Relaxed structures from a DFT study of Co substituting for Si at the Σ3 (112)[1-10] symmetric tilt grain boundary in fluorite CoSi2

They can include metastable forms and reference structures, such as a clean host or a free molecule. Learned potentials proposed many of the starting structures, and made any amorphous part.

A periodic cell (Co67Si131), relaxed in r2SCAN with the first 27 atoms held:
198
Lattice="11.276 0 0 0 9.2068 0 0 0 24.1439" pbc="T T T"
Si 0.94 2.665 0.966
Si 4.698 2.665 0.966
Si 8.457 2.665 0.966
Co 0.94 4.941 1.145
Co 4.698 4.941 1.145
Co 8.457 4.941 1.145
Si 0.94 7.253 1.174
Si 4.698 7.253 1.174
Si 8.457 7.253 1.174
Si 0.94 2.049 22.768
Si 4.698 2.049 22.768
Si 8.457 2.049 22.768
Si 0.94 6.707 22.861
Si 4.698 6.707 22.861
Si 8.457 6.707 22.861
Co 0.94 4.336 22.952
Co 4.698 4.336 22.952
Co 8.457 4.336 22.952
Si 2.819 5.311 23.992
Si 6.578 5.311 23.992
Si 10.336 5.311 23.992
Co 2.819 7.699 24.004
Co 6.578 7.699 24.004
Co 10.336 7.699 24.004
Si 2.819 0.884 24.141
Si 6.578 0.884 24.141
Si 10.336 0.884 24.141
Co 2.822 1.851 2.006
Co 6.577 1.851 2.013
Co 10.332 1.851 2.006
Si 2.822 8.723 2.094
Si 6.577 8.724 2.092
Si 10.333 8.723 2.092
Si 2.82 4.174 2.207
Si 6.577 4.174 2.216
Si 10.335 4.173 2.208
Si 0.939 1.131 3.194
Si 4.699 1.135 3.22
Si 8.454 1.134 3.218
Co 0.94 8.05 3.238
Co 4.702 8.053 3.246
Co 8.451 8.053 3.245
Si 0.94 5.712 3.267
Si 4.7 5.714 3.267
Si 8.451 5.713 3.267
Si 2.82 2.62 4.263
Si 6.574 2.617 4.281
Si 10.331 2.62 4.262
Co 2.823 4.933 4.345
Co 10.33 4.932 4.347
Si 2.82 7.245 4.331
Si 6.576 7.247 4.35
Si 10.335 7.241 4.32
Co 6.574 4.934 4.359
Co 0.938 1.881 5.358
Co 4.686 1.879 5.406
Co 8.461 1.878 5.402
Si 0.94 4.181 5.425
Si 4.695 4.173 5.441
Si 8.454 4.171 5.436
Si 0.949 8.784 5.403
Si 4.708 8.784 5.416
Si 8.451 8.783 5.415
Si 2.801 1.114 6.482
Si 6.573 1.115 6.49
Si 10.345 1.121 6.473
Si 2.822 5.715 6.504
Si 6.575 5.696 6.531
Si 10.331 5.717 6.504
Co 2.833 8.012 6.488
Co 6.579 8.009 6.517
Co 10.336 8.011 6.473
Si 0.93 2.684 7.531
Si 4.626 2.613 7.615
Si 8.503 2.616 7.605
Co 4.674 4.923 7.62
Co 8.475 4.923 7.615
Co 0.937 4.994 7.583
Si 4.697 7.239 7.596
Si 8.462 7.239 7.585
Si 0.949 7.283 7.59
Si 2.851 8.777 8.628
Si 10.351 8.776 8.581
Co 2.71 1.835 8.711
Co 10.411 1.833 8.703
Co 6.557 1.889 8.68
Si 2.782 4.168 8.693
Si 6.571 4.188 8.678
Si 10.367 4.164 8.684
Si 6.577 8.786 8.655
Si 8.41 1.123 9.729
Si 8.473 5.678 9.746
Si 0.956 5.761 9.708
Si 4.67 1.105 9.762
Si 4.676 5.688 9.753
Co 4.708 8.025 9.799
Co 8.475 8.024 9.78
Co 0.95 8.156 9.79
Si 6.599 7.236 10.713
Si 10.354 7.175 10.681
Si 2.802 7.255 10.705
Co 10.277 0.271 10.847
Si 2.817 2.584 10.831
Si 10.425 2.623 10.809
Si 6.583 2.568 10.85
Co 6.579 4.947 10.861
Co 2.763 4.968 10.877
Co 10.405 4.961 10.877
Si 4.684 4.075 11.808
Si 8.44 4.055 11.806
Co 0.965 1.49 11.86
Co 4.705 1.709 12.031
Co 8.529 1.725 12.003
Si 0.957 3.864 11.962
Si 0.85 8.42 12.043
Si 4.705 8.488 12.011
Si 8.561 8.493 12.035
Si 10.33 6.442 13.041
Si 2.816 6.533 13.024
Si 6.57 6.54 13.03
Si 2.746 1.934 13.249
Si 10.454 1.862 13.239
Co 10.258 4.143 13.162
Co 2.865 4.247 13.196
Co 6.539 4.241 13.189
Si 6.625 1.944 13.279
Co 0.924 7.329 14.034
Co 4.697 7.411 14.031
Co 8.465 7.377 14.022
Si 0.978 0.429 14.203
Si 4.7 0.517 14.181
Si 8.462 0.489 14.212
Si 0.92 5.003 14.235
Si 8.428 5.047 14.252
Si 4.703 5.084 14.269
Si 2.812 8.072 15.24
Si 6.587 8.086 15.238
Si 10.339 8.057 15.243
Co 10.369 1.136 15.318
Co 2.814 1.161 15.33
Co 6.586 1.159 15.345
Si 2.822 3.496 15.329
Si 6.573 3.497 15.332
Si 10.334 3.476 15.327
Si 0.938 6.577 16.3
Si 4.696 6.604 16.3
Si 8.461 6.59 16.294
Si 0.945 1.959 16.431
Si 4.699 1.967 16.425
Si 8.478 1.956 16.422
Co 0.934 4.268 16.386
Co 4.699 4.287 16.403
Co 8.456 4.273 16.393
Co 2.815 7.327 17.406
Co 6.581 7.327 17.403
Co 10.337 7.322 17.411
Si 2.822 0.426 17.492
Si 6.578 0.426 17.501
Si 10.34 0.422 17.491
Si 2.811 5.023 17.481
Si 6.583 5.027 17.486
Si 10.336 5.019 17.479
Si 0.939 8.093 18.508
Si 4.698 8.095 18.504
Si 8.458 8.094 18.506
Co 0.941 1.192 18.596
Co 4.697 1.194 18.595
Co 8.462 1.192 18.591
Si 0.94 3.498 18.562
Si 4.698 3.497 18.568
Si 8.458 3.497 18.565
Si 2.818 6.555 19.59
Si 6.58 6.557 19.59
Si 10.338 6.553 19.592
Si 2.818 1.957 19.681
Si 6.58 1.958 19.678
Si 10.339 1.958 19.681
Co 2.818 4.249 19.666
Co 10.336 4.249 19.666
Co 6.578 4.25 19.667
Si 0.941 0.427 20.729
Si 4.699 0.428 20.728
Si 8.459 0.428 20.727
Si 0.94 5.032 20.733
Si 4.698 5.032 20.734
Si 8.458 5.033 20.733
Co 0.941 7.324 20.683
Co 4.699 7.325 20.678
Co 8.459 7.326 20.68
Si 2.822 8.099 21.713
Si 6.579 8.098 21.713
Si 10.338 8.099 21.713
Si 2.819 3.572 21.83
Si 6.578 3.572 21.829
Si 10.337 3.572 21.831
Co 2.82 1.173 21.911
Co 6.578 1.173 21.909
Co 10.337 1.174 21.911

A periodic cell (Co67Si131), relaxed in r2SCAN with the first 27 atoms held:
198
Lattice="11.276 0 0 0 9.2068 0 0 0 24.1439" pbc="T T T"
Si 0.94 2.665 0.966
Si 4.698 2.665 0.966
Si 8.457 2.665 0.966
Co 0.94 4.941 1.145
Co 4.698 4.941 1.145
Co 8.457 4.941 1.145
Si 0.94 7.253 1.174
Si 4.698 7.253 1.174
Si 8.457 7.253 1.174
Si 0.94 2.049 22.768
Si 4.698 2.049 22.768
Si 8.457 2.049 22.768
Si 0.94 6.707 22.861
Si 4.698 6.707 22.861
Si 8.457 6.707 22.861
Co 0.94 4.336 22.952
Co 4.698 4.336 22.952
Co 8.457 4.336 22.952
Si 2.819 5.311 23.992
Si 6.578 5.311 23.992
Si 10.336 5.311 23.992
Co 2.819 7.699 24.004
Co 6.578 7.699 24.004
Co 10.336 7.699 24.004
Si 2.819 0.884 24.141
Si 6.578 0.884 24.141
Si 10.336 0.884 24.141
Co 6.577 1.844 1.998
Co 10.337 1.844 1.998
Co 2.819 1.857 2.003
Si 2.819 8.72 2.095
Si 6.566 8.714 2.1
Si 10.348 8.714 2.1
Si 2.819 4.188 2.224
Si 6.577 4.17 2.203
Si 10.338 4.17 2.203
Si 0.942 1.125 3.186
Si 4.696 1.125 3.186
Si 8.456 1.118 3.186
Co 8.456 8.04 3.237
Si 0.944 5.71 3.267
Si 4.695 5.71 3.267
Si 8.458 5.704 3.268
Co 0.96 8.045 3.274
Co 4.677 8.045 3.274
Si 6.583 2.611 4.247
Si 10.333 2.61 4.248
Si 2.82 2.628 4.258
Co 6.577 4.925 4.343
Co 10.338 4.924 4.343
Si 6.575 7.233 4.331
Si 10.337 7.233 4.331
Co 2.819 4.964 4.375
Si 2.818 7.273 4.445
Co 0.934 1.863 5.34
Co 4.707 1.864 5.34
Co 8.458 1.858 5.35
Si 0.941 4.154 5.413
Si 4.699 4.154 5.413
Si 8.457 4.157 5.418
Si 4.691 8.763 5.45
Si 8.459 8.763 5.406
Si 0.95 8.763 5.45
Si 2.82 1.124 6.421
Si 6.582 1.083 6.439
Si 10.334 1.084 6.439
Si 2.819 5.705 6.547
Si 6.571 5.673 6.514
Si 10.344 5.673 6.515
Co 6.59 7.979 6.492
Co 10.326 7.979 6.493
Co 2.82 8.05 6.668
Si 0.95 2.572 7.547
Si 4.687 2.572 7.546
Si 8.456 2.62 7.527
Co 0.948 4.858 7.596
Co 4.691 4.858 7.596
Co 8.458 4.923 7.603
Si 0.906 7.159 7.576
Si 4.733 7.159 7.577
Si 8.457 7.214 7.589
Co 6.596 1.843 8.623
Co 10.318 1.843 8.624
Si 6.582 8.743 8.63
Si 10.331 8.744 8.63
Co 2.819 1.708 8.656
Si 2.82 4.044 8.66
Si 6.583 4.138 8.675
Si 10.332 4.138 8.675
Si 0.887 1.039 9.668
Si 4.751 1.038 9.666
Si 8.457 1.065 9.694
Si 0.942 5.607 9.733
Si 4.694 5.606 9.733
Co 0.978 7.983 9.727
Co 4.659 7.982 9.728
Si 8.457 5.628 9.761
Co 8.456 7.987 9.803
Si 2.818 7.084 10.609
Si 6.53 7.178 10.658
Si 10.383 7.179 10.658
Co 2.819 0.222 10.837
Si 2.818 2.545 10.804
Si 6.578 2.498 10.787
Si 10.336 2.499 10.788
Co 2.818 4.842 10.872
Co 6.568 4.885 10.876
Co 10.345 4.886 10.877
Co 4.702 1.567 11.95
Si 0.916 3.913 11.915
Si 4.722 3.912 11.914
Si 8.457 3.945 11.909
Co 0.937 1.568 11.951
Co 8.458 1.58 11.966
Si 1.072 8.414 12.024
Si 4.565 8.413 12.025
Si 8.457 8.396 12.015
Si 2.817 6.458 13.013
Si 6.57 6.579 13.006
Si 10.341 6.579 13.005
Co 2.82 4.186 13.206
Co 6.591 4.314 13.229
Co 10.324 4.315 13.229
Si 2.819 1.893 13.259
Si 6.562 1.995 13.254
Si 10.351 1.996 13.255
Co 0.958 7.365 14.024
Co 4.677 7.364 14.025
Co 8.456 7.405 14.029
Si 8.456 0.523 14.149
Si 0.914 0.482 14.184
Si 4.721 0.481 14.184
Si 0.954 5.04 14.264
Si 4.685 5.04 14.264
Si 8.458 5.076 14.282
Si 2.818 8.067 15.243
Si 6.566 8.092 15.235
Si 10.347 8.092 15.235
Co 2.818 1.134 15.327
Co 6.58 1.175 15.324
Co 10.331 1.175 15.325
Si 2.818 3.478 15.345
Si 6.581 3.513 15.34
Si 10.331 3.514 15.34
Si 0.941 6.592 16.297
Si 4.695 6.592 16.298
Si 8.456 6.614 16.299
Si 0.942 1.963 16.418
Si 4.695 1.963 16.419
Si 8.456 1.98 16.423
Co 0.942 4.277 16.41
Co 4.695 4.276 16.41
Co 8.456 4.297 16.421
Co 2.818 7.329 17.412
Co 6.573 7.338 17.402
Co 10.339 7.339 17.402
Si 2.818 0.426 17.497
Si 6.58 0.436 17.487
Si 10.333 0.437 17.488
Si 2.819 5.028 17.487
Si 6.57 5.036 17.49
Si 10.343 5.037 17.49
Si 0.939 8.098 18.508
Si 4.697 8.098 18.508
Si 8.456 8.102 18.504
Co 0.938 1.196 18.59
Co 4.697 1.196 18.59
Co 8.456 1.2 18.593
Si 0.939 3.499 18.575
Si 4.698 3.499 18.575
Si 8.456 3.502 18.577
Si 2.819 6.558 19.594
Si 6.577 6.562 19.588
Si 10.337 6.562 19.588
Si 2.818 1.96 19.68
Si 6.576 1.962 19.68
Si 10.336 1.962 19.68
Co 2.818 4.252 19.67
Co 6.576 4.255 19.671
Co 10.337 4.255 19.671
Si 0.94 0.43 20.726
Si 4.699 0.43 20.726
Si 8.457 0.431 20.726
Si 0.94 5.037 20.737
Si 4.697 5.037 20.737
Si 8.456 5.037 20.736
Co 0.94 7.329 20.682
Co 4.7 7.329 20.682
Co 8.458 7.329 20.678
Si 2.821 8.101 21.714
Si 6.581 8.101 21.714
Si 10.336 8.101 21.714
Si 2.819 3.573 21.832
Si 6.577 3.574 21.832
Si 10.337 3.574 21.832
Co 2.819 1.174 21.909
Co 6.577 1.175 21.909
Co 10.337 1.175 21.909

A periodic cell (Co67Si131), relaxed in r2SCAN with the first 27 atoms held:
198
Lattice="11.276 0 0 0 9.2068 0 0 0 24.1439" pbc="T T T"
Si 0.94 2.665 0.966
Si 4.698 2.665 0.966
Si 8.457 2.665 0.966
Co 0.94 4.941 1.145
Co 4.698 4.941 1.145
Co 8.457 4.941 1.145
Si 0.94 7.253 1.174
Si 4.698 7.253 1.174
Si 8.457 7.253 1.174
Si 0.94 2.049 22.768
Si 4.698 2.049 22.768
Si 8.457 2.049 22.768
Si 0.94 6.707 22.861
Si 4.698 6.707 22.861
Si 8.457 6.707 22.861
Co 0.94 4.336 22.952
Co 4.698 4.336 22.952
Co 8.457 4.336 22.952
Si 2.819 5.311 23.992
Si 6.578 5.311 23.992
Si 10.336 5.311 23.992
Co 2.819 7.699 24.004
Co 6.578 7.699 24.004
Co 10.336 7.699 24.004
Si 2.819 0.884 24.141
Si 6.578 0.884 24.141
Si 10.336 0.884 24.141
Co 2.817 1.853 2.001
Co 6.578 1.853 2.002
Co 10.337 1.853 2.001
Si 2.819 8.724 2.095
Si 6.577 8.723 2.094
Si 10.336 8.724 2.094
Si 2.818 4.179 2.21
Si 6.578 4.179 2.211
Si 10.337 4.179 2.21
Si 0.939 1.134 3.198
Si 4.696 1.135 3.194
Si 8.459 1.135 3.194
Co 0.939 8.054 3.249
Co 4.698 8.054 3.248
Co 8.456 8.054 3.248
Si 0.94 5.718 3.267
Si 4.699 5.718 3.269
Si 8.456 5.718 3.269
Si 2.817 2.629 4.254
Si 6.577 2.626 4.255
Si 10.339 2.629 4.253
Co 2.819 4.945 4.348
Co 10.337 4.945 4.348
Co 6.578 4.941 4.351
Si 2.818 7.257 4.352
Si 6.577 7.254 4.35
Si 10.335 7.256 4.352
Co 0.94 1.888 5.36
Co 4.693 1.887 5.356
Co 8.464 1.888 5.356
Si 0.94 4.189 5.428
Si 4.696 4.192 5.427
Si 8.46 4.193 5.428
Si 0.94 8.791 5.421
Si 4.7 8.789 5.418
Si 8.456 8.789 5.418
Si 6.578 1.118 6.432
Si 2.814 1.128 6.465
Si 10.342 1.128 6.465
Si 2.817 5.726 6.511
Si 6.577 5.723 6.511
Si 10.337 5.726 6.511
Co 2.824 8.031 6.521
Co 6.578 8.019 6.522
Co 10.333 8.032 6.52
Si 0.938 2.658 7.542
Si 4.681 2.67 7.529
Si 8.47 2.67 7.528
Co 0.939 4.962 7.603
Co 4.698 4.976 7.611
Co 8.457 4.977 7.612
Si 0.94 7.253 7.595
Si 4.696 7.271 7.624
Si 8.459 7.271 7.624
Co 2.803 1.904 8.646
Co 6.576 1.894 8.587
Co 10.348 1.904 8.646
Si 2.812 4.198 8.687
Si 6.577 4.183 8.66
Si 10.342 4.198 8.687
Si 2.808 8.8 8.66
Si 6.575 8.794 8.653
Si 10.343 8.8 8.66
Si 4.684 1.141 9.622
Si 8.468 1.14 9.623
Si 0.938 1.113 9.742
Si 0.938 5.634 9.779
Si 4.702 5.655 9.767
Si 8.448 5.654 9.767
Co 0.937 8.011 9.789
Co 4.702 8.072 9.864
Co 8.447 8.071 9.863
Si 6.576 2.501 10.746
Si 2.806 7.18 10.691
Si 6.575 7.154 10.709
Si 10.343 7.18 10.692
Si 2.763 2.572 10.831
Si 10.389 2.573 10.831
Co 2.869 4.924 10.891
Co 6.574 4.858 10.879
Co 10.282 4.924 10.892
Co 4.771 1.421 11.902
Co 8.384 1.424 11.902
Co 0.94 1.508 12.031
Si 4.732 3.809 11.962
Si 8.42 3.812 11.959
Si 0.938 8.416 12.006
Si 4.705 8.272 12.091
Si 8.445 8.273 12.091
Si 2.803 6.44 12.998
Si 10.345 6.44 12.997
Si 6.573 6.526 13.048
Co 2.737 4.105 13.14
Co 10.416 4.105 13.141
Si 2.9 1.833 13.158
Si 10.255 1.831 13.158
Si 6.576 1.952 13.247
Co 6.577 4.272 13.255
Co 0.935 7.337 14.03
Co 4.665 7.304 14.077
Co 8.483 7.304 14.077
Si 0.937 0.371 14.177
Si 4.708 0.437 14.183
Si 8.443 0.438 14.183
Si 4.635 4.984 14.24
Si 8.519 4.984 14.24
Si 0.939 5.072 14.165
Co 0.937 2.703 14.325
Si 6.575 8.033 15.248
Si 2.804 8.058 15.248
Si 10.346 8.059 15.249
Co 6.575 1.125 15.32
Co 2.789 1.163 15.292
Co 10.361 1.163 15.292
Si 6.576 3.467 15.348
Si 2.897 3.489 15.355
Si 10.255 3.489 15.356
Co 0.939 4.219 16.338
Si 0.938 6.544 16.29
Si 4.698 6.558 16.324
Si 8.454 6.558 16.324
Si 4.698 1.929 16.416
Si 8.453 1.929 16.416
Co 4.705 4.253 16.409
Co 8.447 4.253 16.409
Si 0.938 1.894 16.502
Co 2.808 7.307 17.406
Co 6.577 7.317 17.419
Co 10.344 7.307 17.406
Si 2.819 0.401 17.48
Si 6.577 0.406 17.494
Si 10.335 0.401 17.48
Si 2.801 5.008 17.476
Si 6.577 5.013 17.493
Si 10.351 5.008 17.476
Si 0.938 8.075 18.511
Si 4.691 8.076 18.508
Si 8.462 8.076 18.508
Co 0.938 1.17 18.614
Co 4.692 1.175 18.584
Co 8.461 1.175 18.584
Si 0.939 3.488 18.556
Si 4.7 3.481 18.572
Si 8.454 3.481 18.572
Si 2.817 6.543 19.591
Si 6.578 6.541 19.6
Si 10.338 6.543 19.591
Si 2.818 1.941 19.685
Si 6.576 1.941 19.674
Si 10.335 1.942 19.685
Co 2.812 4.237 19.656
Co 6.577 4.234 19.673
Co 10.343 4.237 19.656
Si 0.94 0.414 20.742
Si 4.698 0.419 20.726
Si 8.458 0.419 20.726
Si 0.94 5.023 20.736
Si 4.694 5.021 20.731
Si 8.46 5.022 20.731
Co 0.941 7.314 20.681
Co 4.698 7.314 20.681
Co 8.46 7.315 20.681
Si 2.822 8.091 21.714
Si 6.579 8.092 21.713
Si 10.337 8.091 21.714
Si 2.819 3.568 21.827
Si 6.578 3.566 21.834
Si 10.337 3.568 21.827
Co 2.82 1.166 21.914
Co 6.578 1.168 21.91
Co 10.336 1.166 21.914

A periodic cell (Co67Si131), relaxed in r2SCAN with the first 27 atoms held:
198
Lattice="11.276 0 0 0 9.2068 0 0 0 24.1439" pbc="T T T"
Si 0.94 2.665 0.966
Si 4.698 2.665 0.966
Si 8.457 2.665 0.966
Co 0.94 4.941 1.145
Co 4.698 4.941 1.145
Co 8.457 4.941 1.145
Si 0.94 7.253 1.174
Si 4.698 7.253 1.174
Si 8.457 7.253 1.174
Si 0.94 2.049 22.768
Si 4.698 2.049 22.768
Si 8.457 2.049 22.768
Si 0.94 6.707 22.861
Si 4.698 6.707 22.861
Si 8.457 6.707 22.861
Co 0.94 4.336 22.952
Co 4.698 4.336 22.952
Co 8.457 4.336 22.952
Si 2.819 5.311 23.992
Si 6.578 5.311 23.992
Si 10.336 5.311 23.992
Co 2.819 7.699 24.004
Co 6.578 7.699 24.004
Co 10.336 7.699 24.004
Si 2.819 0.884 24.141
Si 6.578 0.884 24.141
Si 10.336 0.884 24.141
Co 2.817 1.858 2.006
Co 6.575 1.858 2.007
Co 10.337 1.857 2.007
Si 2.818 8.731 2.089
Si 6.577 8.73 2.089
Si 10.333 8.73 2.09
Si 2.818 4.184 2.211
Si 6.577 4.185 2.211
Si 10.337 4.184 2.211
Si 0.939 1.15 3.215
Si 8.455 1.148 3.203
Si 4.694 1.15 3.211
Co 0.935 8.068 3.241
Co 4.699 8.069 3.242
Co 8.452 8.067 3.244
Si 0.937 5.731 3.261
Si 4.697 5.731 3.262
Si 8.456 5.731 3.265
Si 2.814 2.647 4.258
Si 6.569 2.647 4.26
Si 10.338 2.645 4.261
Co 2.817 4.96 4.345
Co 6.574 4.964 4.345
Co 10.336 4.962 4.346
Si 2.816 7.269 4.325
Si 6.574 7.277 4.35
Si 10.331 7.275 4.342
Co 0.942 1.921 5.387
Co 4.688 1.92 5.38
Co 8.453 1.916 5.363
Si 0.938 4.213 5.429
Si 4.694 4.218 5.428
Si 8.453 4.217 5.42
Si 0.932 8.822 5.403
Si 4.704 8.823 5.403
Si 8.447 8.82 5.409
Si 2.815 1.171 6.491
Si 6.574 1.161 6.467
Si 10.331 1.164 6.473
Si 2.817 5.759 6.499
Si 6.57 5.757 6.505
Si 10.337 5.761 6.504
Co 2.821 8.06 6.467
Co 6.572 8.06 6.518
Co 10.325 8.066 6.5
Si 8.445 2.709 7.537
Si 0.942 2.686 7.584
Si 4.681 2.695 7.563
Co 0.944 4.997 7.593
Co 4.691 4.998 7.599
Co 8.452 5.013 7.587
Si 0.934 7.301 7.564
Si 4.689 7.3 7.595
Si 8.457 7.308 7.601
Co 6.58 1.94 8.645
Co 10.307 1.955 8.65
Si 2.83 8.821 8.568
Si 10.323 8.85 8.643
Co 2.817 1.919 8.721
Si 2.817 4.241 8.681
Si 6.578 4.241 8.667
Si 10.33 4.248 8.663
Si 6.567 8.838 8.652
Si 4.749 1.179 9.716
Si 8.451 1.16 9.689
Si 0.932 5.78 9.721
Si 4.7 5.762 9.74
Si 8.458 5.76 9.733
Co 0.951 8.106 9.698
Si 0.846 1.17 9.794
Co 4.661 8.101 9.816
Co 8.446 8.097 9.82
Si 6.548 7.271 10.713
Si 10.395 7.293 10.72
Co 2.826 0.402 10.823
Si 6.589 2.595 10.82
Si 10.292 2.611 10.832
Si 2.839 2.741 10.841
Co 10.292 4.99 10.849
Si 2.704 7.29 10.789
Co 2.85 5.049 10.882
Co 6.599 4.972 10.858
Si 0.94 4.187 11.709
Si 4.747 4.083 11.832
Si 8.449 3.994 11.883
Co 8.442 1.562 11.979
Co 4.693 1.711 11.995
Co 0.934 1.962 11.981
Si 8.466 8.391 12.056
Si 4.572 8.508 12.054
Si 10.382 6.469 13.028
Si 6.589 6.551 13.017
Co 2.8 3.948 13.083
Co 10.442 4.097 13.121
Si 2.795 6.364 13.07
Si 2.784 1.66 13.225
Co 6.591 4.285 13.205
Si 10.326 1.801 13.252
Si 6.584 1.948 13.27
Co 4.682 7.333 14.022
Co 8.477 7.324 14.046
Si 0.912 0.304 14.126
Si 4.743 0.436 14.237
Si 8.444 0.438 14.191
Si 4.662 4.99 14.234
Si 8.529 4.998 14.231
Co 0.953 7.199 14.189
Si 0.982 4.924 14.259
Si 6.581 8.035 15.238
Co 2.824 1.054 15.34
Co 6.589 1.132 15.34
Co 10.328 1.085 15.341
Si 2.828 3.385 15.306
Si 10.346 3.416 15.307
Si 6.591 3.474 15.32
Si 2.816 7.992 15.26
Si 10.354 8.006 15.254
Si 4.706 6.541 16.295
Si 8.466 6.544 16.302
Si 0.945 1.855 16.395
Si 4.692 1.908 16.427
Si 8.47 1.919 16.43
Co 0.957 4.169 16.388
Co 4.69 4.224 16.37
Co 8.48 4.233 16.373
Si 0.944 6.49 16.358
Co 2.834 7.262 17.43
Co 6.583 7.29 17.4
Co 10.337 7.271 17.43
Si 2.825 0.365 17.508
Si 6.586 0.392 17.498
Si 10.338 0.37 17.504
Si 2.818 4.964 17.475
Si 6.583 4.983 17.461
Si 10.359 4.967 17.474
Si 0.946 8.047 18.508
Si 4.709 8.06 18.506
Si 8.458 8.062 18.507
Co 0.943 1.145 18.595
Co 4.704 1.159 18.596
Co 8.462 1.162 18.6
Si 0.944 3.442 18.571
Si 4.702 3.466 18.555
Si 8.462 3.469 18.555
Si 2.823 6.517 19.607
Si 6.581 6.528 19.588
Si 10.338 6.521 19.603
Si 2.822 1.925 19.678
Si 6.581 1.933 19.677
Si 10.342 1.927 19.679
Co 2.822 4.216 19.664
Co 6.581 4.224 19.655
Co 10.343 4.218 19.663
Si 0.942 0.406 20.735
Si 4.701 0.41 20.734
Si 8.459 0.41 20.735
Si 0.944 5.007 20.731
Si 4.703 5.01 20.726
Si 8.46 5.011 20.726
Co 0.943 7.302 20.683
Co 4.704 7.306 20.68
Co 8.458 7.306 20.68
Si 2.824 8.084 21.711
Si 6.581 8.087 21.713
Si 10.339 8.084 21.711
Si 2.82 3.56 21.831
Si 6.579 3.563 21.827
Si 10.337 3.561 21.831
Co 2.819 1.16 21.913
Co 6.578 1.165 21.912
Co 10.338 1.16 21.914
